Relaxed surfaces of V5B6 (Cmmm)

Miller indices refer to the conventional cell with roughly a = 3.0 Å, b = 21.0 Å, c = 3.0 Å. A slab's termination, or an adsorbate's site, needn't be the most stable one. Unless it was free, the lattice is the bulk crystal's, which may come from another functional.

A (0 10 1) slab (36 B and 30 V atoms), relaxed in PBEsol with the first 26 atoms held:
66
Lattice="2.9556 0 0 -1.4778 18.3754 0 0 0 25.0742" pbc="T T F"
V 0 12.03 10.572
B 0 8.243 10.732
B 1.478 13.646 10.89
V 1.478 9.86 11.048
V 0 6.048 11.244
B 0 2.262 11.402
B 1.478 7.665 11.559
V 1.478 3.878 11.719
B 0 16.648 11.852
V 0 0 12.009
B 1.478 1.728 12.166
V 0 14.498 12.299
B 0 10.711 12.458
B 1.478 16.113 12.616
V 1.478 12.328 12.774
V 0 8.515 12.97
B 0 4.73 13.128
B 1.478 10.132 13.286
V 1.478 6.345 13.445
B 1.478 0.74 13.578
V 0 2.468 13.735
B 1.478 4.196 13.892
V 0 16.965 14.025
B 0 13.179 14.184
B 0 0.206 14.342
V 1.478 14.795 14.5
B 0 3.328 7.378
V 1.478 4.878 7.643
V 0 1.125 7.913
B 1.478 2.736 7.967
B 1.478 15.689 8.037
V 0 17.273 8.316
B 0 11.784 8.417
B 0 15.073 8.494
V 1.478 13.425 8.67
B 0 5.782 9.018
V 0 9.588 8.951
B 1.478 11.183 8.964
V 1.478 7.424 9.339
V 0 3.608 9.541
B 1.478 18.143 9.679
B 1.478 5.21 9.817
V 1.478 1.403 9.956
B 0 14.186 10.105
V 1.478 15.896 10.314
B 0 17.619 10.44
V 0 10.973 14.732
B 0 7.191 14.86
B 1.478 12.601 15.005
V 1.478 8.788 15.16
B 1.478 3.208 15.316
V 0 4.94 15.438
B 1.478 6.65 15.632
V 1.478 1.027 15.726
B 0 2.688 16.074
B 0 15.661 16.096
V 1.478 17.263 16.119
V 0 13.436 16.396
B 1.478 15.043 16.66
B 0 9.642 16.765
V 1.478 11.24 16.808
V 0 7.41 17.074
B 1.478 5.757 17.219
B 1.478 9.049 17.317
V 1.478 3.631 17.407
B 0 5.148 17.699

A (1 11 0) slab (42 B and 35 V atoms), relaxed in PBEsol:
77
Lattice="3.0115 0 0 0 19.3698 0 0 0 24.8951" pbc="T T F"
V 0 14.88 7.344
V 1.506 2.664 7.478
B 1.506 11.578 7.549
B 1.506 13.37 7.596
B 0 1.161 7.729
B 1.506 8.212 7.7
B 0 18.73 7.662
B 1.506 6.529 7.765
V 0 9.935 7.751
V 1.506 17.123 7.87
V 0 4.868 8.006
V 0 12.463 8.83
V 1.506 0.242 8.945
V 0 7.457 9.238
B 1.506 9.126 9.152
B 1.506 10.87 9.153
B 0 16.216 9.183
B 1.506 3.991 9.327
B 1.506 5.742 9.307
B 0 17.995 9.262
V 1.506 14.634 9.442
V 0 2.415 9.585
V 0 10.014 10.515
V 1.506 17.134 10.611
B 1.506 6.663 10.767
B 1.506 8.414 10.753
B 0 13.737 10.802
B 1.506 1.502 10.93
B 1.506 3.26 10.928
V 0 4.963 10.857
B 0 15.53 10.85
V 1.506 12.138 11.061
V 0 19.271 11.176
V 0 7.539 12.113
V 1.506 14.662 12.212
V 0 2.481 12.448
B 1.506 4.189 12.38
B 1.506 5.938 12.359
B 0 11.276 12.437
B 1.506 0.772 12.516
B 0 13.055 12.458
B 1.506 18.393 12.536
V 1.506 9.669 12.683
V 0 16.792 12.782
V 0 5.06 13.719
V 1.506 12.193 13.834
B 1.506 1.701 13.967
B 1.506 3.459 13.965
B 0 8.801 14.045
V 0 19.368 14.038
B 0 10.594 14.093
B 1.506 15.917 14.142
B 1.506 17.668 14.128
V 1.506 7.197 14.285
V 0 14.316 14.381
V 0 2.546 15.31
V 1.506 9.697 15.453
B 1.506 0.97 15.568
B 0 6.336 15.633
B 1.506 18.588 15.589
B 0 8.115 15.713
B 1.506 13.46 15.743
B 1.506 15.205 15.743
V 0 16.874 15.658
V 1.506 4.719 15.95
V 0 11.868 16.065
V 0 0.093 16.889
V 1.506 7.208 17.025
V 0 14.396 17.144
B 1.506 17.802 17.13
B 0 3.8 17.166
B 0 5.6 17.233
B 1.506 16.119 17.196
B 1.506 10.961 17.299
B 1.506 12.753 17.346
V 1.506 2.297 17.417
V 0 9.451 17.551

A (1 15 0) slab (54 B and 45 V atoms), relaxed in PBEsol:
99
Lattice="3.0115 0 0 0 24.5422 0 0 0 25.4112" pbc="T T F"
V 0 22.239 7.408
B 1.506 23.836 7.358
B 1.506 0.973 7.5
V 1.506 12.53 7.595
B 0 14.079 7.569
V 0 2.659 7.77
B 1.506 4.313 7.771
V 1.506 17.364 7.817
B 0 15.847 7.868
B 1.506 6.081 8.041
V 0 7.617 7.986
B 1.506 21.117 8.539
V 0 19.472 8.601
B 0 11.385 8.728
V 1.506 9.716 8.761
B 1.506 22.846 8.78
V 0 0.014 8.927
V 1.506 14.771 8.957
B 1.506 1.684 9.061
B 0 13.132 9.057
V 0 5.03 9.152
B 1.506 3.41 9.276
B 1.506 18.445 9.816
V 0 16.853 9.866
V 1.506 7.089 10.038
B 0 8.694 9.982
B 1.506 20.177 10.014
B 0 10.459 10.249
V 0 21.879 10.204
V 1.506 12.092 10.257
B 1.506 23.58 10.345
V 0 2.387 10.519
B 1.506 0.773 10.555
V 0 14.145 11.113
B 1.506 15.765 11.078
V 1.506 4.412 11.33
B 0 6.031 11.272
B 1.506 17.51 11.303
V 0 19.217 11.446
B 0 7.809 11.543
V 1.506 9.429 11.505
B 1.506 20.909 11.597
B 1.506 22.645 11.818
V 0 24.264 11.785
B 1.506 13.09 12.336
V 0 11.464 12.363
V 1.506 1.755 12.628
B 0 3.38 12.584
B 1.506 14.825 12.552
V 0 16.533 12.706
B 0 5.145 12.828
V 1.506 6.769 12.783
B 1.506 18.241 12.86
V 0 21.602 13.048
B 1.506 19.976 13.075
V 0 8.802 13.627
B 1.506 10.422 13.593
B 1.506 12.158 13.814
B 0 0.716 13.868
V 1.506 23.637 13.906
V 0 13.85 13.966
B 0 2.493 14.139
V 1.506 4.113 14.081
B 1.506 15.556 14.108
B 1.506 17.301 14.333
V 0 18.921 14.298
V 0 6.137 14.892
B 1.506 7.751 14.857
B 1.506 9.487 15.066
V 0 11.188 15.207
V 1.506 20.974 15.154
B 0 22.608 15.163
V 1.506 1.436 15.373
B 1.506 12.89 15.398
B 0 24.372 15.429
V 0 16.213 15.545
B 1.506 14.622 15.595
B 1.506 5.114 16.136
V 0 3.494 16.259
B 1.506 6.84 16.35
B 0 19.935 16.354
V 0 8.511 16.484
V 1.506 18.296 16.454
B 1.506 10.22 16.631
B 0 21.681 16.684
V 1.506 23.351 16.65
V 0 13.594 16.81
B 1.506 11.949 16.873
V 0 0.907 17.425
B 1.506 2.444 17.371
B 0 17.22 17.544
B 1.506 4.212 17.64
V 0 5.865 17.642
V 1.506 15.703 17.594
B 0 18.988 17.842
V 1.506 20.537 17.816
B 1.506 7.551 17.911
V 0 10.828 18.003
B 1.506 9.231 18.053

A (0 14 1) slab (48 B and 40 V atoms), relaxed in PBEsol with the first 37 atoms held:
88
Lattice="2.9556 0 0 -1.4778 23.565 0 0 0 27.3841" pbc="T T F"
V 1.478 12.307 11.393
B 0 2.149 11.511
V 1.478 3.793 11.588
V 0 17.078 11.951
B 1.478 18.722 12.028
V 0 8.564 12.146
B 1.478 10.21 12.221
B 1.478 1.732 12.344
V 0 0 12.442
B 0 21.833 12.541
B 0 13.355 12.664
V 1.478 15.001 12.739
B 0 4.843 12.857
V 1.478 6.487 12.934
V 0 19.772 13.297
B 1.478 21.416 13.374
V 0 11.258 13.492
B 1.478 12.904 13.567
B 1.478 4.426 13.69
V 0 2.694 13.788
B 1.478 0.962 13.887
B 0 16.049 14.01
V 1.478 17.695 14.085
B 0 7.537 14.203
V 1.478 9.181 14.28
V 0 22.466 14.643
B 0 0.545 14.72
V 0 13.952 14.838
B 1.478 15.598 14.913
B 1.478 7.12 15.036
V 0 5.388 15.134
B 1.478 3.656 15.232
B 0 18.743 15.356
V 1.478 20.389 15.431
B 0 10.231 15.549
V 1.478 11.875 15.626
V 1.478 1.594 15.989
B 0 2.604 7.369
V 1.478 4.182 7.406
B 1.478 2.108 8.04
V 0 0.512 8.226
B 0 5.28 8.63
V 1.478 6.882 8.756
B 1.478 20.323 8.907
V 0 21.93 8.952
B 0 19.78 9.449
V 0 3.202 9.468
B 1.478 4.827 9.513
B 0 16.514 9.854
V 1.478 18.176 9.865
B 0 7.977 9.964
V 1.478 9.6 10.107
V 1.478 1.086 10.208
B 1.478 22.993 10.17
B 1.478 16.001 10.483
V 0 14.421 10.703
V 0 5.879 10.789
B 1.478 7.534 10.853
B 0 22.586 11.001
V 1.478 20.863 11.129
B 0 19.141 11.172
B 0 10.639 11.338
B 0 3.254 16.062
V 0 16.642 16.22
B 1.478 18.293 16.252
B 1.478 9.82 16.374
V 0 8.086 16.471
B 1.478 6.339 16.606
V 1.478 23.068 16.678
B 0 12.92 16.901
B 0 21.481 16.881
V 1.478 14.545 16.964
V 1.478 4.313 17.253
B 0 5.928 17.436
V 0 19.323 17.506
B 1.478 20.955 17.529
B 1.478 12.501 17.744
V 0 10.786 17.796
B 1.478 9.055 17.925
V 1.478 17.213 18.235
B 0 15.627 18.426
V 1.478 7.046 18.617
B 0 8.646 18.754
V 0 13.464 19.058
B 1.478 15.121 19.059
B 1.478 11.85 19.446
V 1.478 9.771 19.938
B 0 11.319 20.009

A (0 12 1) slab (42 B and 35 V atoms), relaxed in PBEsol:
77
Lattice="2.9556 0 0 -1.4778 20.9144 0 0 0 25.2425" pbc="T T F"
B 1.478 20.521 7.395
V 1.478 1.141 7.558
B 0 8.131 7.714
V 1.478 9.692 7.845
B 0 19.956 7.926
B 0 16.677 8.079
V 1.478 18.325 8.204
V 0 5.974 8.44
B 1.478 7.587 8.353
B 1.478 16.126 8.667
B 0 2.183 8.807
V 0 14.531 8.769
V 1.478 3.859 9.007
B 0 10.714 9.132
V 1.478 12.384 9.318
B 1.478 1.726 9.607
B 0 19.195 9.582
V -1.478 20.91 9.633
V 0 8.588 9.851
B 1.478 10.212 9.98
V 0 17.104 10.218
B 0 4.79 10.319
B 1.478 18.719 10.394
V 1.478 6.439 10.464
B 0 13.32 10.647
V 1.478 14.968 10.808
B 1.478 0.864 11.113
V 0 2.599 11.118
B 1.478 4.329 11.118
V 0 11.173 11.318
B 1.478 12.815 11.5
V 0 19.674 11.742
B 0 7.399 11.828
B 0 0.393 11.919
V 1.478 9.034 11.998
B 0 15.913 12.197
V 1.478 17.556 12.385
B 1.478 3.473 12.617
V 0 5.203 12.621
B 1.478 6.934 12.625
V 0 13.765 12.857
B 1.478 15.409 13.045
V 1.478 1.373 13.244
B 0 10.014 13.324
B 0 3.008 13.415
V 1.478 11.648 13.5
B 0 18.507 13.743
V 1.478 20.149 13.924
B 1.478 6.078 14.125
V 0 7.808 14.125
B 1.478 9.543 14.13
V 0 16.353 14.434
B 1.478 18.001 14.596
V 1.478 3.968 14.778
B 0 12.603 14.848
B 0 5.617 14.923
V 1.478 14.218 15.024
B 1.478 0.195 15.262
V 0 1.818 15.391
B 1.478 8.681 15.635
V 0 10.411 15.609
B 1.478 12.126 15.66
V 0 18.937 15.925
B 1.478 20.608 16.11
V 1.478 6.547 16.235
B 0 8.224 16.435
V 1.478 16.79 16.474
B 0 15.195 16.576
V 0 4.433 16.803
B 1.478 2.82 16.89
V 0 12.996 17.039
B 1.478 14.644 17.163
B 1.478 11.365 17.317
V 1.478 0.715 17.397
B 0 2.276 17.529
V 1.478 9.266 17.684
B 0 10.8 17.848

A (0 12 1) slab (42 B and 35 V atoms), relaxed in PBEsol with the first 32 atoms held:
77
Lattice="2.9556 0 0 -1.4778 20.9144 0 0 0 26.4036" pbc="T T F"
B 1.478 0.867 11.091
V 0 2.602 11.105
B 1.478 4.337 11.118
V 0 11.167 11.36
B 1.478 12.805 11.541
V 0 19.676 11.713
B 0 7.408 11.83
B 0 0.397 11.896
V 1.478 9.044 12.013
B 0 15.915 12.185
V 1.478 17.552 12.366
B 1.478 3.469 12.608
V 0 5.203 12.621
B 1.478 6.938 12.635
V 0 13.769 12.876
B 1.478 15.406 13.057
V 1.478 1.363 13.23
B 0 10.01 13.346
B 0 2.999 13.413
V 1.478 11.646 13.529
B 0 18.517 13.702
V 1.478 20.154 13.883
B 1.478 6.07 14.124
V 0 7.805 14.138
B 1.478 9.54 14.151
V 0 16.371 14.393
B 1.478 18.008 14.574
V 1.478 3.965 14.747
B 0 5.601 14.929
B 0 12.611 14.863
V 1.478 14.248 15.046
B 1.478 0.204 15.218
B 1.478 20.507 7.373
V 1.478 1.129 7.536
B 0 19.943 7.901
B 0 16.658 8.079
V 1.478 18.31 8.186
B 1.478 16.112 8.679
B 0 2.2 8.789
V 0 14.517 8.766
V 1.478 3.801 9.064
B 0 10.74 9.23
V 1.478 12.364 9.358
B 1.478 1.732 9.584
B 0 19.189 9.56
V 1.478 20.906 9.614
B 1.478 10.172 9.841
V 0 8.574 9.947
V 0 17.098 10.207
B 0 4.8 10.313
B 1.478 18.715 10.373
V 1.478 6.472 10.517
B 0 13.312 10.676
V 1.478 14.957 10.814
V 0 1.838 15.406
B 1.478 8.689 15.639
V 0 10.417 15.621
B 1.478 12.137 15.69
V 0 18.939 15.894
B 1.478 20.619 16.077
V 1.478 6.577 16.299
B 0 8.23 16.441
V 1.478 16.817 16.46
B 0 15.225 16.581
B 1.478 2.796 16.753
V 0 4.417 16.903
V 0 13.015 17.057
B 1.478 14.671 17.174
V 1.478 0.69 17.362
B 1.478 11.388 17.368
B 0 2.284 17.603
V 1.478 9.212 17.727
B 0 10.812 17.874
V 0 7.025 18.31
B 1.478 5.42 18.403
V 1.478 3.312 18.894
B 0 4.881 19.037

A (061) slab (30 B and 25 V atoms), relaxed in PBEsol with the first 22 atoms held:
55
Lattice="2.9556 0 0 -1.4778 13.8763 0 0 0 25.9383" pbc="T T F"
V 0 0 11.037
B 0 2.342 11.012
B 1.478 11.534 11.062
B 1.478 1.635 11.619
V 1.478 3.828 11.721
V 0 6.048 11.801
B 0 8.302 11.852
B 1.478 7.535 12.509
V 1.478 9.789 12.559
V 0 12.009 12.639
B 1.478 0.326 12.741
V 0 1.961 13.323
B 0 4.303 13.298
B 1.478 13.495 13.348
B 1.478 3.595 13.905
V 1.478 5.789 14.007
V 0 8.008 14.087
B 0 10.262 14.137
B 1.478 9.496 14.795
V 1.478 11.75 14.845
V 1.478 0.093 14.925
B 1.478 2.287 15.027
B 0 4.452 7.457
B 1.478 3.789 7.972
V 1.478 5.906 7.98
V 0 8.134 8.186
B 0 10.373 8.213
B 1.478 9.667 8.593
B 0 0.353 8.809
V 1.478 11.895 8.862
B 0 13.526 9.11
V 1.478 1.829 9.443
V 0 4.073 9.536
B 0 6.347 9.563
B 1.478 5.598 10.209
V 1.478 7.859 10.237
V 0 10.078 10.377
B 0 12.269 10.443
B 0 1.586 15.65
V 0 3.929 15.586
B 0 6.25 15.595
B 1.478 5.533 16.214
V 1.478 7.733 16.279
V 0 9.955 16.385
B 0 12.229 16.413
B 1.478 11.462 17.056
V 1.478 13.674 17.1
V 1.478 2.099 17.184
B 1.478 4.277 17.556
B 0 3.567 17.844
V 0 5.925 17.795
B 0 8.18 18.05
B 1.478 7.458 18.436
V 1.478 9.745 18.465
V 0 11.885 18.558

A (100) slab (42 B and 35 V atoms), relaxed in PBEsol:
77
Lattice="3.0115 0 0 0 21.0647 0 0 0 23.4269" pbc="T T F"
B 1.506 1.752 7.305
V 1.506 4.132 7.343
B 0 5.703 7.332
B 1.506 9.67 7.281
B 1.506 11.395 7.281
B 0 15.362 7.332
V 1.506 16.933 7.343
B 1.506 19.313 7.305
V 0 0 7.386
V 0 8.096 7.372
V 0 12.969 7.372
V 0 2.465 8.723
V 1.506 6.434 8.717
V 0 10.532 8.725
V 1.506 14.63 8.717
V 0 18.6 8.723
B 1.506 0.857 8.762
B 0 4.741 8.772
B 1.506 8.742 8.756
B 1.506 12.323 8.756
B 0 16.323 8.772
B 1.506 20.207 8.762
V 0 0 10.248
B 1.506 1.79 10.236
V 1.506 4.09 10.236
B 0 5.764 10.236
V 0 8.079 10.237
B 1.506 9.671 10.236
B 1.506 11.393 10.236
V 0 12.985 10.237
B 0 15.301 10.236
V 1.506 16.975 10.236
B 1.506 19.274 10.236
B 1.506 0.862 11.713
V 0 2.454 11.713
B 0 4.764 11.713
V 1.506 6.432 11.713
B 1.506 8.739 11.713
V 0 10.532 11.713
B 1.506 12.326 11.713
V 1.506 14.633 11.713
B 0 16.3 11.713
V 0 18.611 11.713
B 1.506 20.203 11.713
V 0 0 13.179
B 1.506 1.79 13.191
V 1.506 4.09 13.191
B 0 5.764 13.191
V 0 8.079 13.19
B 1.506 9.671 13.191
B 1.506 11.393 13.191
V 0 12.985 13.19
B 0 15.301 13.191
V 1.506 16.975 13.191
B 1.506 19.274 13.191
B 1.506 0.857 14.665
V 0 2.465 14.703
B 0 4.741 14.655
V 1.506 6.434 14.71
B 1.506 8.742 14.671
V 0 10.532 14.702
B 1.506 12.323 14.671
V 1.506 14.63 14.71
B 0 16.323 14.655
V 0 18.6 14.703
B 1.506 20.207 14.665
V 0 0 16.041
B 1.506 1.752 16.122
V 1.506 4.132 16.084
B 0 5.703 16.095
V 0 8.096 16.055
B 1.506 9.67 16.145
B 1.506 11.395 16.145
V 0 12.969 16.055
B 0 15.362 16.095
V 1.506 16.933 16.084
B 1.506 19.313 16.122
